Relaxed structures: P63/m LaBr3(10-10) on F-43m InP(110)

4 cells of LaBr3(10-10) on 6 of InP(110), with [1-210] along [1-10]; the film is strained by +4.4% and −2.2% in the plane and +0.1% along its normal. The learned potential PET-MAD placed the film on the substrate, for up to three pairs of terminations. DFT then relaxed up to 6 Å on each side of the interface, with the rest of the substrate held and the rest of the film rigid, and the same atoms of each slab alone.

The interface (72 Br, 66 In, 24 La and 66 P atoms), relaxed in r2SCAN+rVV10:
228
Lattice="8.3241 0 0 0 17.658 0 0 0 56" pbc="T T F"
P 2.079 4.235 6.721
P 6.241 4.235 6.721
P 2.079 10.121 6.721
P 6.241 10.121 6.721
P 2.079 16.007 6.721
P 6.241 16.007 6.721
In 4.16 5.468 7.383
In 8.322 5.468 7.383
In 4.16 11.354 7.383
In 8.322 11.354 7.383
In 4.16 17.24 7.383
In 8.322 17.24 7.383
In 2.084 2.93 8.942
In 6.246 2.93 8.942
In 2.084 8.816 8.942
In 6.246 8.816 8.942
In 2.084 14.702 8.942
In 6.246 14.702 8.942
P 0.002 1.466 9.042
P 4.164 1.466 9.042
P 0.002 7.352 9.042
P 4.164 7.352 9.042
P 0.002 13.238 9.042
P 4.164 13.238 9.042
P 2.082 4.383 11.076
P 6.244 4.383 11.076
In 0.002 5.865 11.136
In 4.164 5.865 11.136
P 2.082 10.269 11.076
P 6.244 10.269 11.076
In 0.002 11.752 11.136
In 4.164 11.752 11.136
P 2.082 16.155 11.076
P 6.244 16.155 11.076
In 0.002 17.637 11.136
In 4.164 17.637 11.136
P 0 1.472 13.182
P 4.162 1.472 13.182
In 2.081 2.943 13.182
In 6.243 2.943 13.182
P 0 7.357 13.182
P 4.162 7.357 13.182
In 2.081 8.829 13.182
In 6.243 8.829 13.182
P 0 13.243 13.182
P 4.162 13.243 13.182
In 2.081 14.715 13.182
In 6.243 14.715 13.182
In 0 0 15.263
In 4.162 0 15.263
P 2.081 4.415 15.263
P 6.243 4.415 15.263
In 0 5.886 15.263
In 4.162 5.886 15.263
P 2.081 10.3 15.263
P 6.243 10.3 15.263
In 0 11.772 15.263
In 4.162 11.772 15.263
P 2.081 16.186 15.263
P 6.243 16.186 15.263
P 0 1.472 17.344
P 4.162 1.472 17.344
In 2.081 2.943 17.344
In 6.243 2.943 17.344
P 0 7.357 17.344
P 4.162 7.357 17.344
In 2.081 8.829 17.344
In 6.243 8.829 17.344
P 0 13.243 17.344
P 4.162 13.243 17.344
In 2.081 14.715 17.344
In 6.243 14.715 17.344
In 0 0 19.425
In 4.162 0 19.425
P 2.081 4.415 19.425
P 6.243 4.415 19.425
In 0 5.886 19.425
In 4.162 5.886 19.425
P 2.081 10.3 19.425
P 6.243 10.3 19.425
In 0 11.772 19.425
In 4.162 11.772 19.425
P 2.081 16.186 19.425
P 6.243 16.186 19.425
P 0 1.472 21.506
P 4.162 1.472 21.506
In 2.081 2.943 21.506
In 6.243 2.943 21.506
P 0 7.357 21.506
P 4.162 7.357 21.506
In 2.081 8.829 21.506
In 6.243 8.829 21.506
P 0 13.243 21.506
P 4.162 13.243 21.506
In 2.081 14.715 21.506
In 6.243 14.715 21.506
In 4.172 17.613 23.523
In 8.32 17.605 23.537
P 2.086 4.412 23.581
P 6.249 4.382 23.631
In 4.176 5.879 23.572
In 8.323 5.873 23.569
P 2.079 10.265 23.625
P 6.241 10.277 23.599
In 4.157 11.764 23.572
In 8.322 11.761 23.564
P 6.242 16.135 23.648
P 2.087 16.159 23.597
P 4.14 1.489 25.548
P 0.021 1.441 25.603
P 0.009 13.311 25.624
In 6.262 2.864 25.727
In 2.059 2.954 25.685
P 0.015 7.314 25.692
P 4.187 7.342 25.678
In 6.278 8.824 25.728
P 4.143 13.275 25.65
In 2.095 8.819 25.781
In 6.225 14.714 25.828
In 2.08 14.776 25.767
In 0.073 11.407 27.24
In 4.146 5.444 27.342
In 4.085 17.408 27.334
In 0.021 5.433 27.383
In 4.2 11.447 27.386
In 0.058 17.39 27.44
P 2.076 4.129 27.934
P 6.249 4.135 27.945
P 6.334 10.177 27.865
P 2.099 10.159 27.951
P 2.081 16.031 27.992
P 6.231 16.193 27.968
Br 4.117 1.285 29.653
Br 4.454 13.696 29.66
Br 4.317 6.067 30.075
Br 4.342 9.878 30.439
Br 7.641 1.098 30.612
La 5.54 16.449 31.005
Br 7.732 14.251 31.109
La 5.641 3.436 31.163
Br 7.763 5.718 31.155
Br 7.783 9.961 31.402
Br 2.347 16.527 31.693
Br 2.353 3.419 31.782
La 5.593 12.113 31.871
La 5.624 7.838 32.038
Br 2.302 12.177 31.995
Br 2.268 7.785 32.08
Br 4.792 1.107 33.136
Br 4.741 14.565 33.391
Br 4.787 5.363 33.538
La 1.637 1.131 33.694
Br 7.707 3.204 33.782
La 1.448 5.513 33.821
La 1.441 14.436 33.77
Br 7.734 16.715 33.783
La 1.413 9.996 33.901
Br 4.809 10.016 33.947
Br 7.622 12.271 34.19
Br 7.63 7.702 34.274
Br 2.731 3.356 35.534
Br 2.731 7.77 35.534
Br 2.731 12.185 35.534
Br 2.731 16.599 35.534
Br 0.209 1.137 36.761
Br 0.209 5.551 36.761
Br 0.209 9.966 36.761
Br 0.209 14.38 36.761
Br 3.637 1.151 38.206
Br 3.637 5.566 38.206
Br 3.637 9.98 38.206
Br 3.637 14.395 38.206
La 1.484 3.349 38.478
La 1.484 7.763 38.478
La 1.484 12.178 38.478
La 1.484 16.592 38.478
Br 6.522 3.345 38.791
Br 6.522 7.76 38.791
Br 6.522 12.175 38.791
Br 6.522 16.589 38.791
Br 0.579 1.145 40.412
Br 0.579 5.56 40.412
Br 0.579 9.975 40.412
Br 0.579 14.389 40.412
La 5.619 1.141 40.726
La 5.619 5.555 40.726
La 5.619 9.97 40.726
La 5.619 14.384 40.726
Br 3.464 3.344 40.997
Br 3.464 7.758 40.997
Br 3.464 12.173 40.997
Br 3.464 16.587 40.997
Br 6.893 3.356 42.443
Br 6.893 7.77 42.443
Br 6.893 12.185 42.443
Br 6.893 16.599 42.443
Br 4.371 1.137 43.67
Br 4.371 5.551 43.67
Br 4.371 9.966 43.67
Br 4.371 14.38 43.67
Br 7.752 1.137 45.116
Br 7.752 5.552 45.116
Br 7.752 9.966 45.116
Br 7.752 14.381 45.116
La 5.612 3.345 45.396
La 5.612 7.76 45.396
La 5.612 12.174 45.396
La 5.612 16.589 45.396
Br 2.338 3.349 45.598
Br 2.338 7.764 45.598
Br 2.338 12.178 45.598
Br 2.338 16.593 45.598
Br 4.67 1.138 47.319
Br 4.67 5.553 47.319
Br 4.67 9.967 47.319
Br 4.67 14.382 47.319
La 1.47 1.143 47.54
La 1.47 5.558 47.54
La 1.47 9.972 47.54
La 1.47 14.386 47.54
Br 7.576 3.348 47.902
Br 7.576 7.763 47.902
Br 7.576 12.177 47.902
Br 7.576 16.592 47.902
Br 2.399 3.35 49.358
Br 2.399 7.765 49.358
Br 2.399 12.179 49.358
Br 2.399 16.594 49.358

The strained slab of P63/m LaBr3(10-10) alone (72 Br and 24 La atoms), relaxed in r2SCAN+rVV10:
96
Lattice="8.3241 0 0 0 17.658 0 0 0 33.6" pbc="T T F"
Br 4.729 1.127 7.07
Br 4.732 5.542 7.065
Br 4.723 9.957 7.07
Br 4.739 14.371 7.068
Br 7.884 1.129 8.501
Br 7.88 5.537 8.496
Br 7.883 9.951 8.503
Br 7.882 14.364 8.493
La 5.666 3.336 8.892
La 5.659 7.748 8.888
La 5.669 12.163 8.891
La 5.668 16.578 8.89
Br 2.458 3.334 9.071
Br 2.457 7.752 9.069
Br 2.46 12.164 9.072
Br 2.463 16.579 9.072
Br 4.808 1.125 10.835
Br 4.807 5.542 10.84
Br 4.806 9.954 10.833
Br 4.804 14.371 10.834
La 1.524 1.128 11.01
La 1.525 5.543 11.009
La 1.522 9.957 11.011
La 1.524 14.372 11.008
Br 7.702 3.332 11.306
Br 7.703 7.748 11.303
Br 7.701 12.161 11.309
Br 7.703 16.578 11.31
Br 2.765 3.338 12.742
Br 2.765 7.752 12.742
Br 2.765 12.167 12.742
Br 2.765 16.581 12.742
Br 0.244 1.119 13.969
Br 0.244 5.533 13.969
Br 0.244 9.948 13.969
Br 0.244 14.362 13.969
Br 3.672 1.133 15.414
Br 3.672 5.547 15.414
Br 3.672 9.962 15.414
Br 3.672 14.377 15.414
La 1.519 3.33 15.687
La 1.519 7.745 15.687
La 1.519 12.159 15.687
La 1.519 16.574 15.687
Br 6.557 3.327 15.999
Br 6.557 7.742 15.999
Br 6.557 12.156 15.999
Br 6.557 16.571 15.999
Br 0.613 1.127 17.62
Br 0.613 5.542 17.62
Br 0.613 9.956 17.62
Br 0.613 14.371 17.62
La 5.654 1.122 17.934
La 5.654 5.537 17.934
La 5.654 9.951 17.934
La 5.654 14.366 17.934
Br 3.498 3.326 18.206
Br 3.498 7.74 18.206
Br 3.498 12.155 18.206
Br 3.498 16.569 18.206
Br 6.928 3.338 19.652
Br 6.928 7.752 19.652
Br 6.928 12.167 19.652
Br 6.928 16.581 19.652
Br 4.406 1.119 20.879
Br 4.406 5.533 20.879
Br 4.406 9.948 20.879
Br 4.406 14.362 20.879
Br 7.787 1.119 22.324
Br 7.787 5.534 22.324
Br 7.787 9.948 22.324
Br 7.787 14.363 22.324
La 5.647 3.327 22.605
La 5.647 7.741 22.605
La 5.647 12.156 22.605
La 5.647 16.57 22.605
Br 2.373 3.331 22.806
Br 2.373 7.745 22.806
Br 2.373 12.16 22.806
Br 2.373 16.575 22.806
Br 4.705 1.12 24.528
Br 4.705 5.534 24.528
Br 4.705 9.949 24.528
Br 4.705 14.363 24.528
La 1.504 1.125 24.749
La 1.504 5.539 24.749
La 1.504 9.954 24.749
La 1.504 14.368 24.749
Br 7.611 3.33 25.11
Br 7.611 7.744 25.11
Br 7.611 12.159 25.11
Br 7.611 16.573 25.11
Br 2.433 3.332 26.566
Br 2.433 7.747 26.566
Br 2.433 12.161 26.566
Br 2.433 16.576 26.566
